Relaxed structures: Zr2N

In Zr2N, a fraction x of the Zr atoms was replaced by Ti. Every composition used one cell of 6 atoms with 4 of these sites, and the atoms and the lattice relaxed.

Zr2N (Pnnm), relaxed in r2SCAN (our DFT code):
{"group": "Pnnm", "cell": {"a": 5.401, "b": 5.428, "c": 3.303}, "sites": [["N", "2a", 0, 0, 0], ["Zr", "4g", 0.206, 0.799, 0.5]]}

Zr2N (Pnnm), relaxed in TM (VASP):
{"group": "Pnnm", "cell": {"a": 5.39, "b": 5.417, "c": 3.296}, "sites": [["N", "2a", 0, 0, 0], ["Zr", "4g", 0.2067, 0.7987, 0.5]]}

Zr2N (Pnnm), relaxed in vdW-DF (SIESTA):
{"group": "Pnnm", "cell": {"a": 5.463, "b": 5.496, "c": 3.343}, "sites": [["N", "2a", 0, 0, 0], ["Zr", "4g", 0.208, 0.7989, 0.5]]}

Zr3TiN2 (Amm2), relaxed in TM (VASP):
{"group": "Amm2", "cell": {"a": 3.232, "b": 7.652, "c": 7.326}, "sites": [["N", "2a", 0, 0, 0.0105], ["N", "2b", 0.5, 0, 0.4842], ["Ti", "2a", 0, 0, 0.2992], ["Zr", "2a", 0, 0, 0.7026], ["Zr", "4e", 0.5, 0.2062, 0.0017]]}

Zr3TiN2 (Amm2), relaxed in HSE06 (our DFT code):
{"group": "Amm2", "cell": {"a": 3.217, "b": 7.63, "c": 7.31}, "sites": [["N", "2a", 0, 0, 0.9891], ["N", "2b", 0.5, 0, 0.5173], ["Ti", "2a", 0, 0, 0.6988], ["Zr", "2a", 0, 0, 0.2986], ["Zr", "4e", 0.5, 0.2051, 0.9981]]}

Zr3TiN2 (Amm2), relaxed in vdW-DF (SIESTA):
{"group": "Amm2", "cell": {"a": 3.277, "b": 7.764, "c": 7.421}, "sites": [["N", "2a", 0, 0, 0.9884], ["N", "2b", 0.5, 0, 0.5174], ["Ti", "2a", 0, 0, 0.7005], ["Zr", "2a", 0, 0, 0.2966], ["Zr", "4e", 0.5, 0.2069, 0.9986]]}

ZrTiN (Cmmm), relaxed in r2SCAN (our DFT code):
{"group": "Cmmm", "cell": {"a": 7.012, "b": 7.661, "c": 3.168}, "sites": [["N", "2a", 0, 0, 0], ["N", "2c", 0, 0.5, 0.5], ["Ti", "4g", 0.1981, 0.5, 0], ["Zr", "4j", 0, 0.2077, 0.5]]}

ZrTiN (Cmmm), relaxed in TM (VASP):
{"group": "Cmmm", "cell": {"a": 7.01, "b": 7.65, "c": 3.165}, "sites": [["N", "2a", 0, 0, 0], ["N", "2c", 0, 0.5, 0.5], ["Ti", "4g", 0.1989, 0.5, 0], ["Zr", "4j", 0, 0.2079, 0.5]]}

ZrTiN (Cmmm), relaxed in HSE06 (our DFT code):
{"group": "Cmmm", "cell": {"a": 6.983, "b": 7.625, "c": 3.149}, "sites": [["N", "2a", 0, 0, 0], ["N", "2c", 0, 0.5, 0.5], ["Ti", "4g", 0.1974, 0.5, 0], ["Zr", "4j", 0, 0.2073, 0.5]]}

ZrTiN (Cmmm), relaxed in HISS (our DFT code):
{"group": "Cmmm", "cell": {"a": 6.967, "b": 7.613, "c": 3.142}, "sites": [["N", "2a", 0, 0, 0], ["N", "2c", 0, 0.5, 0.5], ["Ti", "4g", 0.1969, 0.5, 0], ["Zr", "4j", 0, 0.2073, 0.5]]}

ZrTiN (Cmmm), relaxed in vdW-DF (SIESTA):
{"group": "Cmmm", "cell": {"a": 7.101, "b": 7.761, "c": 3.208}, "sites": [["N", "2a", 0, 0, 0], ["N", "2c", 0, 0.5, 0.5], ["Ti", "4g", 0.1989, 0.5, 0], ["Zr", "4j", 0, 0.2084, 0.5]]}

ZrTi3N2 (Amm2), relaxed in TM (VASP):
{"group": "Amm2", "cell": {"a": 3.097, "b": 6.998, "c": 7.323}, "sites": [["N", "2a", 0, 0, 0.9852], ["N", "2b", 0.5, 0, 0.5105], ["Ti", "2b", 0.5, 0, 0.7953], ["Ti", "4d", 0, 0.2014, 0.5009], ["Zr", "2b", 0.5, 0, 0.2071]]}

ZrTi3N2 (Amm2), relaxed in HSE06 (our DFT code):
{"group": "Amm2", "cell": {"a": 3.076, "b": 6.971, "c": 7.295}, "sites": [["N", "2a", 0, 0, 0.984], ["N", "2b", 0.5, 0, 0.511], ["Ti", "2b", 0.5, 0, 0.7974], ["Ti", "4d", 0, 0.1996, 0.5007], ["Zr", "2b", 0.5, 0, 0.2061]]}

ZrTi3N2 (Amm2), relaxed in vdW-DF (SIESTA):
{"group": "Amm2", "cell": {"a": 3.14, "b": 7.093, "c": 7.429}, "sites": [["N", "2a", 0, 0, 0.9842], ["N", "2b", 0.5, 0, 0.5116], ["Ti", "2b", 0.5, 0, 0.7957], ["Ti", "4d", 0, 0.2014, 0.5003], ["Zr", "2b", 0.5, 0, 0.2079]]}

Ti2N (P42/mnm), relaxed in TM (VASP):
{"group": "P4_2/mnm", "cell": {"a": 4.938, "c": 3.025}, "sites": [["N", "2a", 0, 0, 0], ["Ti", "4f", 0.2036, 0.7964, 0.5]]}

Ti2N (P42/mnm), relaxed in vdW-DF (SIESTA):
{"group": "P4_2/mnm", "cell": {"a": 5.005, "c": 3.067}, "sites": [["N", "2a", 0, 0, 0], ["Ti", "4f", 0.2037, 0.7963, 0.5]]}
